Relaxed structures from a DFT study of Ti(OiPr)4 adsorbed on fluorinated α-Al2O3(0001), with 15.3 bridging F per nm²

They can include metastable forms and reference structures, such as a clean host or a free molecule. Learned potentials proposed many of the starting structures, and made any amorphous part.

The free adsorbate (C12H28O4Ti), relaxed in r2SCAN+rVV10:
45
C12H28O4Ti
Ti 0.015 0.606 -0.581
C -1.843 0.426 2.533
C -0.327 0.511 2.522
C 0.321 -0.577 3.361
O 0.156 0.417 1.2
H -2.274 1.2 1.897
H -2.164 -0.547 2.152
H -2.229 0.547 3.547
H -0.02 1.492 2.912
H 0.029 -1.561 2.988
H 1.408 -0.498 3.316
H 0.009 -0.495 4.404
C -2.432 -0.143 -3.079
C -2.835 0.499 -1.762
C -3.64 -0.444 -0.884
O -1.687 0.938 -1.065
H -1.851 0.555 -3.682
H -1.818 -1.027 -2.892
H -3.315 -0.443 -3.647
H -3.437 1.394 -1.97
H -3.908 0.041 0.055
H -4.557 -0.754 -1.389
H -3.051 -1.336 -0.657
C -0.227 -3 -0.489
C 0.964 -2.261 -1.077
C 2.176 -2.31 -0.161
O 0.615 -0.917 -1.343
H 0.013 -4.05 -0.314
H -0.51 -2.545 0.464
H -1.081 -2.949 -1.165
H 1.226 -2.715 -2.042
H 1.934 -1.839 0.796
H 3.014 -1.776 -0.609
H 2.479 -3.342 0.024
C 3.355 1.476 -0.726
C 2.298 2.566 -0.794
C 2.208 3.355 0.503
O 1.035 2.013 -1.101
H 4.347 1.904 -0.572
H 3.364 0.895 -1.649
H 3.14 0.799 0.106
H 2.547 3.253 -1.615
H 3.159 3.843 0.728
H 1.433 4.119 0.431
H 1.958 2.682 1.326

A slab (Al42C12F42H28O46Ti), relaxed in r2SCAN+rVV10 with the first 28 atoms held:
171
Lattice="12.5758 0 0 -6.2879 10.891 0 0 0 30" pbc="T T F"
F 10.91 0.639 5
F 1.387 1.123 5.001
F 3.873 1.349 5.001
F 6.419 2.195 5.001
F 9.472 2.679 5
F -0.618 2.905 5
F 1.928 3.751 5
F 4.981 4.235 5
F 7.466 4.461 5
F -2.563 5.307 5
F 0.489 5.791 5
F 2.975 6.017 5
F 5.521 6.863 5
F -4.002 7.347 5
F -1.516 7.573 5
F 1.03 8.419 5.001
F 4.082 8.903 5
F 6.568 9.129 5
F -3.462 9.975 5
F -0.409 10.459 5
F 2.077 10.684 5
Al 5.391 1.038 5.824
Al 0.899 2.593 5.824
Al 8.984 4.149 5.824
Al 4.492 5.705 5.824
Al 0.001 7.261 5.824
Al -4.49 8.817 5.824
Al 3.594 10.373 5.824
Al 2.696 0.52 6.154
Al 10.78 2.075 6.152
Al 6.288 3.63 6.153
Al 1.798 5.186 6.153
Al -2.694 6.742 6.152
Al 5.39 8.298 6.152
Al 0.899 9.854 6.152
O 4.28 0.076 7.066
O 6.778 0.555 7.065
O 9.605 0.924 7.066
O -0.212 1.632 7.065
O 2.287 2.113 7.069
O 5.113 2.479 7.068
O 7.874 3.188 7.065
O 10.372 3.668 7.066
O 0.623 4.036 7.066
O 3.382 4.744 7.067
O 5.88 5.224 7.065
O 8.707 5.592 7.065
O -1.11 6.3 7.066
O 1.388 6.78 7.065
O 4.216 7.148 7.065
O 6.975 7.855 7.066
O -3.103 8.335 7.066
O -0.277 8.703 7.066
O 2.483 9.412 7.066
O 4.982 9.892 7.066
O -4.768 10.258 7.066
Al 0.001 0.001 7.88
Al 8.084 1.556 7.88
Al 3.595 3.112 7.895
Al -0.896 4.668 7.88
Al 7.187 6.222 7.879
Al 2.696 7.779 7.879
Al -1.796 9.335 7.879
Al 5.389 1.038 8.426
Al 0.902 2.594 8.428
Al 8.986 4.148 8.424
Al 4.49 5.703 8.426
Al 0.002 7.26 8.425
Al -4.492 8.816 8.424
Al 3.593 10.373 8.425
O 8.362 0.112 9.244
O 11.188 0.481 9.243
O 1.11 0.958 9.239
O 3.872 1.668 9.245
O 6.703 2.037 9.236
O 9.2 2.517 9.241
O -0.621 3.223 9.241
O 2.207 3.593 9.248
O 4.706 4.073 9.242
O 7.466 4.781 9.239
O -2.285 5.149 9.243
O 0.214 5.629 9.241
O 2.97 6.34 9.239
O 5.799 6.705 9.242
O 8.299 7.185 9.244
O -1.519 7.891 9.243
O 1.306 8.265 9.241
O 3.806 8.742 9.241
O 6.564 9.446 9.242
O -3.184 9.815 9.241
O -0.685 10.296 9.243
Al 2.694 0.519 10.157
Al 10.781 2.074 10.162
Al 6.291 3.629 10.152
Al 1.801 5.186 10.168
Al -2.695 6.74 10.162
Al 5.388 8.298 10.157
Al 0.898 9.855 10.162
Al 0.001 -0.001 10.475
Al 8.088 1.557 10.475
Al 3.593 3.111 10.508
Al -0.895 4.666 10.474
Al 7.187 6.222 10.474
Al 2.691 7.781 10.473
Al -1.797 9.332 10.473
F 7.055 0.404 11.313
F 9.601 1.242 11.312
F -0.484 1.467 11.313
F 2.551 1.944 11.301
F 5.13 2.786 11.289
F 7.606 3.027 11.307
F -1.924 3.512 11.312
F 0.619 4.351 11.305
F 3.122 4.602 11.301
F 6.162 5.064 11.306
F 8.7 5.911 11.313
F -1.385 6.133 11.313
F 1.658 6.632 11.303
F 4.207 7.469 11.306
F 6.697 7.689 11.314
F -2.823 8.178 11.314
F -0.283 9.024 11.315
F 2.208 9.249 11.313
F 5.261 9.735 11.312
F -4.774 10.569 11.309
F -2.285 10.797 11.31
H 4.811 1.348 13.162
H 5.013 6.107 13.21
H 0.199 6.143 13.348
H -0.353 3.722 13.696
H 2.549 0.572 13.822
O 3.719 2.93 13.811
H 7.291 6.924 13.848
H 5.241 8.495 13.863
O 1.817 5.153 14.048
C 4.366 1.698 14.1
H 7.063 5.21 14.244
C 5.241 6.369 14.25
C 0.5 5.623 14.266
H 3.667 7.838 14.34
C -0.434 4.447 14.507
C 6.736 6.224 14.478
C 4.742 7.778 14.518
C 3.339 0.679 14.566
H -1.471 4.782 14.574
H -2.481 10.595 14.72
H 6.183 2.663 14.755
Ti 3.177 4.308 14.88
C 5.484 1.903 15.11
O 4.558 5.456 15.098
H 1.167 7.442 15.223
H 6.033 0.973 15.272
H -0.167 3.947 15.442
C 0.481 6.616 15.417
H 2.889 1.005 15.507
H 6.975 6.434 15.522
H -0.522 7.023 15.559
H 4.939 8.055 15.556
H 5.077 2.232 16.072
H 0.788 6.12 16.342
O 2.701 3.674 16.485
C 2.859 3.485 17.876
H 4.732 4.56 17.931
H 3.329 2.501 18.017
H 0.857 2.707 18.079
H 3.313 5.542 18.315
H 1.003 4.443 18.401
C 3.77 4.558 18.446
C 1.489 3.473 18.53
H 3.939 4.392 19.511
H 1.575 3.268 19.599

A slab (Al42C12F42H28O46Ti), relaxed in r2SCAN+rVV10 with the first 28 atoms held:
171
Lattice="12.5758 0 0 -6.2879 10.891 0 0 0 30" pbc="T T F"
F 10.91 0.639 5
F 1.387 1.123 5.001
F 3.873 1.349 5.001
F 6.419 2.195 5.001
F 9.472 2.679 5
F -0.618 2.905 5
F 1.928 3.751 5
F 4.981 4.235 5
F 7.466 4.461 5
F -2.563 5.307 5
F 0.489 5.791 5
F 2.975 6.017 5
F 5.521 6.863 5
F -4.002 7.347 5
F -1.516 7.573 5
F 1.03 8.419 5.001
F 4.082 8.903 5
F 6.568 9.129 5
F -3.462 9.975 5
F -0.409 10.459 5
F 2.077 10.684 5
Al 5.391 1.038 5.824
Al 0.899 2.593 5.824
Al 8.984 4.149 5.824
Al 4.492 5.705 5.824
Al 0.001 7.261 5.824
Al -4.49 8.817 5.824
Al 3.594 10.373 5.824
Al 2.696 0.52 6.154
Al 10.78 2.075 6.152
Al 6.287 3.63 6.153
Al 1.798 5.186 6.153
Al -2.694 6.742 6.151
Al 5.39 8.298 6.151
Al 0.899 9.854 6.152
O 4.28 0.076 7.066
O 6.778 0.555 7.065
O 9.604 0.924 7.066
O -0.212 1.632 7.065
O 2.287 2.113 7.069
O 5.113 2.48 7.068
O 7.874 3.188 7.065
O 10.372 3.668 7.065
O 0.622 4.036 7.066
O 3.382 4.743 7.067
O 5.88 5.223 7.065
O 8.707 5.592 7.065
O -1.111 6.3 7.065
O 1.388 6.781 7.065
O 4.216 7.148 7.064
O 6.975 7.856 7.065
O -3.103 8.335 7.066
O -0.277 8.704 7.066
O 2.483 9.412 7.065
O 4.982 9.892 7.065
O -4.767 10.259 7.066
Al 0.001 0.001 7.88
Al 8.084 1.556 7.88
Al 3.594 3.112 7.896
Al -0.896 4.668 7.879
Al 7.187 6.223 7.878
Al 2.696 7.779 7.879
Al -1.796 9.336 7.879
Al 5.389 1.039 8.427
Al 0.901 2.594 8.427
Al 8.985 4.148 8.424
Al 4.49 5.704 8.426
Al 0.002 7.262 8.424
Al -4.491 8.816 8.424
Al 3.593 10.374 8.424
O 8.362 0.112 9.244
O 11.188 0.481 9.243
O 1.11 0.959 9.24
O 3.871 1.669 9.246
O 6.702 2.038 9.237
O 9.199 2.516 9.241
O -0.622 3.223 9.241
O 2.206 3.592 9.247
O 4.704 4.074 9.244
O 7.465 4.78 9.239
O -2.286 5.149 9.242
O 0.212 5.63 9.239
O 2.97 6.34 9.235
O 5.801 6.705 9.239
O 8.299 7.184 9.242
O -1.519 7.891 9.243
O 1.306 8.265 9.242
O 3.807 8.743 9.238
O 6.565 9.447 9.24
O -3.184 9.816 9.241
O -0.684 10.296 9.244
Al 2.695 0.52 10.158
Al 10.781 2.073 10.162
Al 6.29 3.631 10.154
Al 1.797 5.187 10.158
Al -2.696 6.741 10.16
Al 5.391 8.298 10.155
Al 0.9 9.854 10.163
Al 0.001 0 10.475
Al 8.087 1.557 10.474
Al 3.593 3.115 10.51
Al -0.897 4.665 10.473
Al 7.185 6.222 10.474
Al 2.698 7.78 10.474
Al -1.796 9.333 10.472
F 7.057 0.403 11.314
F 9.6 1.243 11.313
F -0.485 1.467 11.312
F 2.555 1.946 11.305
F 5.131 2.783 11.289
F 7.606 3.027 11.308
F -1.927 3.512 11.311
F 0.617 4.355 11.304
F 3.11 4.605 11.3
F 6.158 5.066 11.307
F 8.699 5.911 11.313
F -1.387 6.134 11.31
F 1.663 6.63 11.302
F 4.215 7.467 11.296
F 6.705 7.693 11.308
F -2.822 8.178 11.313
F -0.283 9.023 11.316
F 2.21 9.247 11.314
F 5.263 9.734 11.312
F -4.773 10.572 11.309
F -2.284 10.797 11.312
H 4.517 1.389 13.198
H 0.283 6.254 13.168
H 5.325 7.655 13.473
O 3.708 3.164 13.742
H -1.112 4.303 13.842
H 6.665 5.578 13.791
H 6.33 2.914 13.925
O 4.101 6.133 14
C 4.396 1.98 14.112
O 1.39 4.928 14.238
C 0.333 5.867 14.19
C 5.152 7.015 14.345
H -1.819 5.834 14.386
C -0.971 5.155 14.508
Ti 3.151 4.699 14.552
C 6.418 6.224 14.634
H 2.571 0.987 14.682
C 5.775 2.321 14.654
H 7.26 6.896 14.817
H 6.342 1.411 14.867
H 1.557 7.507 14.866
C 3.563 1.175 15.096
C 0.609 7.032 15.126
H -0.184 7.78 15.054
H 4.04 0.216 15.309
H 3.842 8.458 15.273
H -0.964 4.786 15.537
H 6.275 5.597 15.518
C 4.737 7.885 15.519
H 5.683 2.898 15.578
H 5.533 8.586 15.78
H 3.452 1.721 16.036
H 0.665 6.688 16.162
O 3.437 4.491 16.309
H 4.522 7.259 16.388
H 1.383 2.954 16.96
H 0.932 4.624 17.316
C 1.558 3.79 17.639
C 3.02 4.2 17.625
H 3.633 3.357 17.975
H 2.698 6.257 18.165
C 3.288 5.405 18.511
H 4.343 5.679 18.477
H 1.253 3.494 18.645
H 3.016 5.19 19.545

A slab (Al42C12F42H28O46Ti), relaxed in r2SCAN+rVV10 with the first 28 atoms held:
171
Lattice="12.5758 0 0 -6.2879 10.891 0 0 0 30" pbc="T T F"
F 10.91 0.639 5
F 1.387 1.123 5.001
F 3.873 1.349 5.001
F 6.419 2.195 5.001
F 9.472 2.679 5
F -0.618 2.905 5
F 1.928 3.751 5
F 4.981 4.235 5
F 7.466 4.461 5
F -2.563 5.307 5
F 0.489 5.791 5
F 2.975 6.017 5
F 5.521 6.863 5
F -4.002 7.347 5
F -1.516 7.573 5
F 1.03 8.419 5.001
F 4.082 8.903 5
F 6.568 9.129 5
F -3.462 9.975 5
F -0.409 10.459 5
F 2.077 10.684 5
Al 5.391 1.038 5.824
Al 0.899 2.593 5.824
Al 8.984 4.149 5.824
Al 4.492 5.705 5.824
Al 0.001 7.261 5.824
Al -4.49 8.817 5.824
Al 3.594 10.373 5.824
Al 2.696 0.52 6.153
Al 10.78 2.075 6.152
Al 6.288 3.63 6.153
Al 1.798 5.186 6.153
Al -2.694 6.742 6.151
Al 5.39 8.298 6.151
Al 0.899 9.854 6.152
O 4.28 0.076 7.066
O 6.778 0.555 7.065
O 9.604 0.924 7.066
O -0.212 1.632 7.064
O 2.287 2.112 7.069
O 5.113 2.48 7.068
O 7.873 3.188 7.065
O 10.371 3.668 7.065
O 0.623 4.035 7.066
O 3.382 4.743 7.067
O 5.88 5.223 7.065
O 8.707 5.592 7.065
O -1.111 6.3 7.065
O 1.388 6.78 7.065
O 4.215 7.148 7.065
O 6.975 7.855 7.065
O -3.103 8.335 7.066
O -0.277 8.704 7.066
O 2.483 9.412 7.066
O 4.982 9.891 7.065
O -4.767 10.259 7.065
Al 0 0.001 7.878
Al 8.084 1.556 7.879
Al 3.594 3.112 7.894
Al -0.896 4.668 7.879
Al 7.187 6.223 7.877
Al 2.696 7.779 7.883
Al -1.796 9.336 7.879
Al 5.389 1.039 8.427
Al 0.902 2.594 8.427
Al 8.985 4.148 8.424
Al 4.49 5.704 8.426
Al 0.002 7.261 8.425
Al -4.49 8.816 8.424
Al 3.592 10.372 8.425
O 8.362 0.113 9.244
O 11.187 0.481 9.24
O 1.111 0.959 9.239
O 3.872 1.669 9.247
O 6.702 2.038 9.238
O 9.199 2.517 9.242
O -0.623 3.222 9.238
O 2.208 3.593 9.246
O 4.705 4.075 9.245
O 7.465 4.78 9.239
O -2.287 5.149 9.242
O 0.212 5.628 9.238
O 2.97 6.339 9.238
O 5.8 6.705 9.239
O 8.3 7.184 9.241
O -1.519 7.891 9.242
O 1.306 8.264 9.242
O 3.806 8.741 9.241
O 6.564 9.446 9.239
O -3.184 9.816 9.241
O -0.684 10.297 9.243
Al 2.694 0.52 10.157
Al 10.781 2.073 10.159
Al 6.291 3.631 10.154
Al 1.796 5.189 10.163
Al -2.693 6.741 10.161
Al 5.388 8.297 10.155
Al 0.9 9.854 10.164
Al 8.086 1.557 10.474
Al 3.593 3.116 10.505
Al -0.895 4.666 10.472
Al 7.188 6.223 10.47
Al 2.692 7.776 10.481
Al -1.795 9.333 10.473
Al 6.288 10.888 10.471
F 7.057 0.404 11.314
F 9.6 1.244 11.312
F -0.486 1.464 11.307
F 2.554 1.948 11.307
F 5.128 2.788 11.293
F 7.605 3.027 11.309
F -1.922 3.511 11.313
F 0.62 4.34 11.294
F 3.113 4.604 11.303
F 6.162 5.068 11.31
F 8.7 5.911 11.313
F -1.383 6.133 11.31
F 1.654 6.627 11.303
F 4.214 7.461 11.302
F 6.705 7.695 11.306
F -2.823 8.178 11.312
F -0.283 9.025 11.314
F 2.211 9.249 11.313
F 5.259 9.734 11.308
F -4.775 10.574 11.31
F -2.287 10.797 11.312
H 4.495 1.415 13.163
H 5.673 6.543 13.295
H 0.462 2.601 13.38
H -0.647 4.852 13.54
H 4.364 8.645 13.663
O 3.664 3.16 13.782
C 4.276 1.92 14.109
H 6.244 2.787 14.227
O 1.275 4.964 14.161
H 2.396 0.892 14.338
H -1.042 2.544 14.317
C -0.024 2.94 14.295
O 3.928 6.142 14.252
C 5.204 6.748 14.264
H 5.998 8.756 14.337
C -0.028 4.459 14.358
C 5.034 8.249 14.426
Ti 2.998 4.638 14.609
C 5.588 2.162 14.836
C 3.314 1.055 14.905
H 6.098 1.216 15.033
H 3.764 0.083 15.12
H 0.523 2.534 15.151
H 6.168 5.073 15.234
H 7.067 6.593 15.349
C 6.068 6.152 15.363
H 4.611 8.475 15.408
C -0.586 4.977 15.674
H -0.559 6.067 15.697
H 3.062 1.542 15.85
H 5.405 2.664 15.79
H -1.618 4.648 15.812
H 5.621 6.345 16.341
O 3.109 4.302 16.367
H 0.014 4.595 16.504
H 3.255 6.806 17.183
C 3.318 4.713 17.701
H 1.708 6.142 17.726
H 4.403 4.708 17.882
C 2.787 6.123 17.894
H 3.051 2.709 18.457
H 1.581 3.696 18.464
C 2.659 3.711 18.634
H 2.99 6.478 18.906
H 2.843 3.978 19.676

A slab (Al42C12F42H28O46Ti), relaxed in r2SCAN+rVV10 with the first 28 atoms held:
171
Lattice="12.5758 0 0 -6.2879 10.891 0 0 0 30" pbc="T T F"
F 10.91 0.639 5
F 1.387 1.123 5.001
F 3.873 1.349 5.001
F 6.419 2.195 5.001
F 9.472 2.679 5
F -0.618 2.905 5
F 1.928 3.751 5
F 4.981 4.235 5
F 7.466 4.461 5
F -2.563 5.307 5
F 0.489 5.791 5
F 2.975 6.017 5
F 5.521 6.863 5
F -4.002 7.347 5
F -1.516 7.573 5
F 1.03 8.419 5.001
F 4.082 8.903 5
F 6.568 9.129 5
F -3.462 9.975 5
F -0.409 10.459 5
F 2.077 10.684 5
Al 5.391 1.038 5.824
Al 0.899 2.593 5.824
Al 8.984 4.149 5.824
Al 4.492 5.705 5.824
Al 0.001 7.261 5.824
Al -4.49 8.817 5.824
Al 3.594 10.373 5.824
Al 2.697 0.518 6.153
Al 10.78 2.075 6.152
Al 6.289 3.631 6.152
Al 1.797 5.186 6.152
Al -2.694 6.743 6.153
Al 5.39 8.298 6.152
Al 0.898 9.854 6.153
O 4.28 0.076 7.067
O 6.779 0.557 7.066
O 9.605 0.924 7.066
O -0.212 1.632 7.066
O 2.286 2.112 7.065
O 5.114 2.481 7.065
O 7.873 3.188 7.066
O 10.371 3.668 7.065
O 0.621 4.035 7.065
O 3.382 4.744 7.065
O 5.88 5.223 7.065
O 8.706 5.591 7.065
O -1.11 6.3 7.065
O 1.389 6.779 7.065
O 4.215 7.147 7.065
O 6.974 7.856 7.065
O -3.103 8.336 7.066
O -0.277 8.704 7.068
O 2.484 9.412 7.065
O 4.982 9.892 7.065
O -4.767 10.259 7.065
Al 0.002 0 7.879
Al 8.085 1.556 7.881
Al 3.594 3.111 7.879
Al -0.898 4.669 7.879
Al 7.187 6.224 7.878
Al 2.694 7.779 7.88
Al -1.796 9.335 7.891
Al 5.391 1.036 8.426
Al 0.898 2.595 8.424
Al 8.984 4.149 8.425
Al 4.491 5.704 8.424
Al 0 7.263 8.427
Al -4.488 8.816 8.425
Al 3.594 10.373 8.425
O 8.363 0.113 9.24
O 11.188 0.482 9.243
O 1.111 0.961 9.24
O 3.869 1.673 9.238
O 6.697 2.039 9.243
O 9.197 2.518 9.243
O -0.622 3.224 9.241
O 2.205 3.596 9.24
O 4.706 4.074 9.242
O 7.463 4.779 9.242
O -2.287 5.151 9.239
O 0.215 5.628 9.239
O 2.973 6.335 9.242
O 5.799 6.704 9.238
O 8.299 7.183 9.241
O -1.521 7.894 9.243
O 1.313 8.26 9.238
O 3.809 8.74 9.239
O 6.566 9.449 9.24
O -3.184 9.816 9.243
O -0.683 10.298 9.244
Al 2.696 0.519 10.154
Al 10.78 2.075 10.162
Al 6.288 3.63 10.162
Al 1.796 5.188 10.16
Al -2.692 6.747 10.163
Al 5.388 8.298 10.153
Al 0.901 9.85 10.163
Al 0 0.001 10.475
Al 8.086 1.555 10.475
Al 3.591 3.113 10.473
Al -0.899 4.669 10.472
Al 7.188 6.221 10.471
Al 2.695 7.778 10.477
Al -1.788 9.338 10.498
F 7.063 0.398 11.31
F 9.601 1.244 11.312
F -0.485 1.468 11.313
F 2.559 1.96 11.305
F 5.104 2.802 11.312
F 7.596 3.021 11.315
F -1.926 3.514 11.309
F 0.616 4.352 11.308
F 3.106 4.58 11.312
F 6.159 5.069 11.312
F 8.7 5.912 11.313
F -1.383 6.138 11.3
F 1.667 6.622 11.311
F 4.213 7.465 11.31
F 6.698 7.692 11.296
F -2.831 8.183 11.313
F -0.263 9.004 11.292
F 2.22 9.25 11.307
F 5.262 9.734 11.311
F -4.773 10.582 11.312
F -2.285 10.821 11.295
H 5.461 0.967 13.054
H -4.701 8.735 13.094
H -2.59 5.03 13.523
H -0.151 5.598 13.507
H 3.091 0.929 13.791
H 6.151 7.093 13.875
O -1.232 10.063 13.894
C 5.203 0.573 14.043
H 7.798 6.447 14.026
H 5.787 9.641 14.096
O -1.227 7.17 14.176
C -4.898 8.598 14.162
C -1.973 4.905 14.413
C -0.78 5.847 14.372
C 7.106 7.209 14.391
C 3.891 1.202 14.482
H 3.973 2.291 14.508
H -1.645 3.865 14.465
H -5.396 10.678 14.455
H 7.267 0.41 14.645
C 6.738 9.696 14.631
O -3.668 8.715 14.845
Ti -1.875 8.69 14.899
C 6.346 0.877 14.998
H 6.508 1.954 15.072
H -2.588 5.121 15.291
H 3.615 0.854 15.482
H 6.945 7.044 15.459
C 0.069 5.752 15.629
H 0.9 6.457 15.582
H 0.472 4.744 15.744
H 6.541 9.593 15.701
H 6.122 0.485 15.993
H -0.533 5.99 16.51
O -1.382 8.899 16.615
H -3.465 10.315 17.49
H -3.781 8.606 17.795
C -1.704 9.153 17.965
C -3.184 9.464 18.111
H -1.119 10.032 18.274
H -1.867 7.082 18.53
H -0.226 7.74 18.653
C -1.282 7.962 18.809
H -3.424 9.696 19.151
H -1.445 8.164 19.869

The free adsorbate (C12H28O4Ti), relaxed in r2SCAN+rVV10:
45
C12H28O4Ti
Ti -0.17 -0.288 -0.746
C 0.627 0.179 2.707
C -0.363 -0.898 2.299
C -1.694 -0.761 3.018
O -0.589 -0.858 0.907
H 1.563 0.073 2.158
H 0.216 1.167 2.485
H 0.836 0.122 3.777
H 0.065 -1.885 2.53
H -2.134 0.217 2.808
H -2.39 -1.532 2.685
H -1.56 -0.854 4.098
C 1.378 3.047 -1.49
C 2.134 1.786 -1.106
C 3.199 2.048 -0.054
O 1.234 0.823 -0.608
H 0.592 2.815 -2.21
H 0.916 3.487 -0.603
H 2.052 3.782 -1.932
H 2.612 1.367 -2.003
H 3.713 1.123 0.208
H 3.936 2.764 -0.422
H 2.738 2.456 0.848
C -2.438 2.341 -0.163
C -2.756 1.236 -1.158
C -3.775 0.249 -0.612
O -1.574 0.549 -1.52
H -3.336 2.909 0.088
H -2.035 1.907 0.757
H -1.696 3.025 -0.575
H -3.15 1.687 -2.079
H -3.391 -0.211 0.302
H -3.971 -0.537 -1.341
H -4.716 0.753 -0.379
C 0.314 -3.938 -0.951
C 1.094 -2.849 -1.668
C 2.396 -2.515 -0.955
O 0.288 -1.694 -1.795
H 0.897 -4.859 -0.89
H -0.617 -4.148 -1.478
H 0.069 -3.611 0.063
H 1.325 -3.184 -2.688
H 3.05 -3.389 -0.913
H 2.92 -1.709 -1.471
H 2.193 -2.191 0.07
